Relaxed surfaces of Ca3Zr2O7 (Cmc21)

Miller indices refer to the conventional cell with roughly a = 19.9 Å, b = 5.6 Å, c = 5.8 Å. A slab's termination, or an adsorbate's site, needn't be the most stable one. Unless it was free, the lattice is the bulk crystal's, which may come from another functional.

A (100) slab (12 Ca, 28 O and 8 Zr atoms), relaxed in r2SCAN+rVV10:
48
Lattice="5.6146 0 0 0 5.7883 0 0 0 32.8471" pbc="T T F"
O 4.765 0.021 7.539
O 0.849 2.915 7.539
Ca 1.255 0.688 7.724
Ca 4.359 3.582 7.724
O 3.151 2.101 9.042
O 2.463 4.996 9.042
Zr 4.19 0.348 9.461
Zr 1.424 3.242 9.461
O 0.347 1.411 9.889
O 5.268 4.305 9.889
Ca 1.348 0.026 11.49
O 3.607 0.571 11.488
Ca 4.267 2.921 11.49
O 2.008 3.465 11.488
O 0.308 1.464 13.041
O 5.307 4.358 13.041
Zr 4.209 0.34 13.494
Zr 1.406 3.234 13.494
O 3.103 2.059 13.929
O 2.512 4.953 13.929
Ca 1.368 0.666 15.301
Ca 4.246 3.56 15.301
O 4.785 0.067 15.463
O 0.83 2.961 15.463
O 1.977 0.067 17.384
O 3.637 2.961 17.384
Ca 4.176 0.666 17.546
Ca 1.439 3.56 17.546
O 0.295 2.059 18.918
O 5.319 4.953 18.918
Zr 1.402 0.34 19.353
Zr 4.213 3.234 19.353
O 3.115 1.464 19.806
O 2.499 4.358 19.806
Ca 4.155 0.026 21.357
O 0.799 0.571 21.359
Ca 1.46 2.921 21.357
O 4.815 3.465 21.359
O 3.154 1.411 22.958
O 2.461 4.305 22.958
Zr 1.383 0.348 23.386
Zr 4.232 3.242 23.386
O 0.344 2.101 23.805
O 5.271 4.996 23.805
Ca 4.063 0.688 25.123
Ca 1.552 3.582 25.123
O 1.958 0.021 25.308
O 3.656 2.915 25.308

A (110) slab (12 Ca, 28 O and 8 Zr atoms), relaxed in r2SCAN+rVV10:
48
Lattice="5.7883 0 0 0 10.2651 0 0 0 26.5876" pbc="T T F"
O 2.374 6.22 7.888
O 0.023 4.214 8.273
Ca 3.576 4.376 8.253
O 5.704 8.002 8.599
Zr 0.617 6.035 8.723
O 2.344 9.887 9.039
Ca 3.483 7.851 9.11
Zr 0.597 9.515 9.808
O 4.387 5.858 9.961
O 2.917 3.275 10.073
Ca 3.483 1.043 10.385
O 0.039 1.084 10.506
Ca 0.551 3.327 10.484
O 1.37 5.665 10.536
O 4.437 8.954 10.955
Zr 3.209 4.923 11.385
O 1.383 8.645 11.427
Ca 5.713 6.882 11.905
O 4.873 4.052 12.25
O 2.821 0.594 12.494
O 3.4 6.672 12.568
Zr 3.201 8.802 12.598
Ca 0.485 0.238 12.829
O 1.979 3.917 12.776
Ca 3.379 2.349 13.758
O 4.873 8.935 13.811
Zr 0.307 4.051 13.989
O 0.506 6.18 14.02
O 5.715 1.994 14.094
O 1.979 8.801 14.337
Ca 2.819 5.971 14.683
O 4.277 4.208 15.16
Zr 0.315 7.93 15.203
O 1.543 3.899 15.633
O 2.933 1.503 16.082
O 4.264 7.188 16.052
Ca 3.446 9.526 16.103
Ca 0.589 1.545 16.203
O 0.022 9.578 16.514
O 1.493 6.994 16.626
Zr 3.491 3.337 16.78
O 5.238 2.966 17.549
Ca 0.589 5.002 17.478
Zr 3.511 6.818 17.864
O 2.81 4.851 17.989
Ca 0.681 8.477 18.335
O 2.917 8.638 18.314
O 5.268 6.633 18.699

A (010) slab (24 Ca, 56 O and 16 Zr atoms), relaxed in r2SCAN+rVV10:
96
Lattice="5.7883 0 0 0 19.7475 0 0 0 25.6575" pbc="T T F"
O 2.343 1.954 7.759
O 1.34 8.118 7.772
O 1.34 11.63 7.772
O 2.343 17.794 7.759
O 5.748 0 7.914
O 2.965 5.892 8.2
O 2.965 13.856 8.2
Ca 0.581 6.059 8.295
Ca 0.581 13.689 8.295
Ca 3.488 0 8.376
Zr 0.598 1.856 8.606
Ca 3.498 3.744 8.616
Ca 0.188 9.874 8.562
O 3.689 9.874 8.603
Ca 3.498 16.004 8.616
Zr 0.598 17.891 8.606
O 0.07 3.836 8.732
Zr 3.054 7.848 8.686
Zr 3.054 11.9 8.686
O 0.07 15.911 8.732
O 5.013 7.41 9.65
O 5.013 12.337 9.65
O 4.43 1.631 9.805
O 4.43 18.117 9.805
O 1.372 1.56 10.414
O 1.372 18.187 10.414
O 2.205 7.662 10.485
O 2.205 12.086 10.485
O 2.882 3.966 10.782
O 2.882 15.782 10.782
O 0.515 9.874 10.875
Ca 0.575 3.739 11.268
Ca 0.575 16.009 11.268
Ca 5.736 0 11.386
Zr 3.231 2.015 11.422
Zr 0.269 7.843 11.37
Zr 0.269 11.905 11.37
Zr 3.231 17.732 11.422
Ca 3.504 6.016 11.494
Ca 3.504 13.731 11.494
Ca 2.827 9.874 11.644
O 0.089 5.848 11.922
O 0.089 13.9 11.922
O 3.414 0 12.046
O 4.361 8.288 12.516
O 4.361 11.46 12.516
O 4.868 2.523 12.575
O 4.868 17.225 12.575
O 1.974 2.523 13.082
O 1.467 8.288 13.142
O 1.467 11.46 13.142
O 1.974 17.225 13.082
O 0.52 0 13.612
O 2.983 5.848 13.735
O 2.983 13.9 13.735
Ca 5.721 9.874 14.014
Zr 0.337 2.015 14.236
Ca 0.61 6.016 14.164
Ca 0.61 13.731 14.164
Zr 0.337 17.732 14.236
Ca 2.842 0 14.272
Zr 3.163 7.843 14.287
Zr 3.163 11.905 14.287
Ca 3.469 3.739 14.389
Ca 3.469 16.009 14.389
O 3.409 9.874 14.782
O 5.776 3.966 14.876
O 5.776 15.782 14.876
O 4.267 1.56 15.243
O 5.099 7.662 15.172
O 5.099 12.086 15.172
O 4.267 18.187 15.243
O 1.535 1.631 15.852
O 1.535 18.117 15.852
O 2.119 7.41 16.007
O 2.119 12.337 16.007
O 2.964 3.836 16.926
O 2.964 15.911 16.926
Ca 0.604 3.744 17.041
Zr 0.16 7.848 16.972
Zr 0.16 11.9 16.972
Ca 0.604 16.004 17.041
Zr 3.492 1.856 17.052
O 0.795 9.874 17.054
Ca 3.082 9.874 17.096
Zr 3.492 17.891 17.052
Ca 0.594 0 17.281
Ca 3.475 6.059 17.363
Ca 3.475 13.689 17.363
O 0.071 5.892 17.457
O 0.071 13.856 17.457
O 2.854 0 17.743
O 5.237 1.954 17.899
O 4.234 8.118 17.886
O 4.234 11.63 17.886
O 5.237 17.794 17.899

A (100) slab (18 Ca, 42 O and 12 Zr atoms), relaxed in r2SCAN+rVV10 with the first 28 atoms held:
72
Lattice="5.6146 0 0 0 5.7883 0 0 0 42.7209" pbc="T T F"
O 4.782 0.064 15.463
O 0.832 2.959 15.463
O 1.975 0.064 17.384
O 3.64 2.959 17.384
Ca 4.174 0.662 17.548
Ca 1.441 3.557 17.548
O 0.296 2.056 18.919
O 5.319 4.95 18.919
Zr 1.401 0.339 19.353
Zr 4.214 3.233 19.353
O 3.115 1.46 19.802
O 2.499 4.354 19.802
Ca 4.15 0.027 21.36
O 0.795 0.569 21.36
Ca 1.465 2.921 21.36
O 4.82 3.464 21.36
O 3.115 1.46 22.919
O 2.499 4.354 22.919
Zr 1.401 0.339 23.368
Zr 4.214 3.233 23.368
O 0.296 2.056 23.802
O 5.319 4.95 23.802
Ca 4.174 0.662 25.173
Ca 1.441 3.557 25.173
O 1.975 0.064 25.337
O 3.64 2.959 25.337
O 4.782 0.064 27.257
O 0.832 2.959 27.257
O 4.765 0.021 7.539
O 0.849 2.915 7.539
Ca 1.255 0.688 7.724
Ca 4.359 3.582 7.724
O 3.151 2.101 9.042
O 2.463 4.996 9.042
Zr 4.19 0.348 9.461
Zr 1.424 3.242 9.461
O 0.347 1.411 9.889
O 5.268 4.305 9.889
Ca 1.348 0.026 11.49
O 3.607 0.571 11.488
Ca 4.267 2.921 11.49
O 2.008 3.465 11.488
O 0.308 1.464 13.041
O 5.307 4.358 13.041
Zr 4.209 0.34 13.494
Zr 1.406 3.234 13.494
O 3.103 2.059 13.929
O 2.512 4.953 13.929
Ca 1.368 0.666 15.301
Ca 4.246 3.56 15.301
Ca 1.368 0.666 27.42
Ca 4.246 3.56 27.42
O 3.103 2.059 28.792
O 2.512 4.953 28.792
Zr 4.209 0.34 29.227
Zr 1.406 3.234 29.227
O 0.308 1.464 29.68
O 5.307 4.358 29.68
Ca 1.348 0.026 31.23
O 3.607 0.571 31.233
Ca 4.267 2.921 31.23
O 2.008 3.465 31.233
O 0.347 1.411 32.832
O 5.268 4.305 32.832
Zr 4.19 0.348 33.26
Zr 1.424 3.242 33.26
O 3.151 2.101 33.679
O 2.463 4.996 33.679
Ca 1.255 0.688 34.997
Ca 4.359 3.582 34.997
O 4.765 0.021 35.181
O 0.849 2.915 35.181
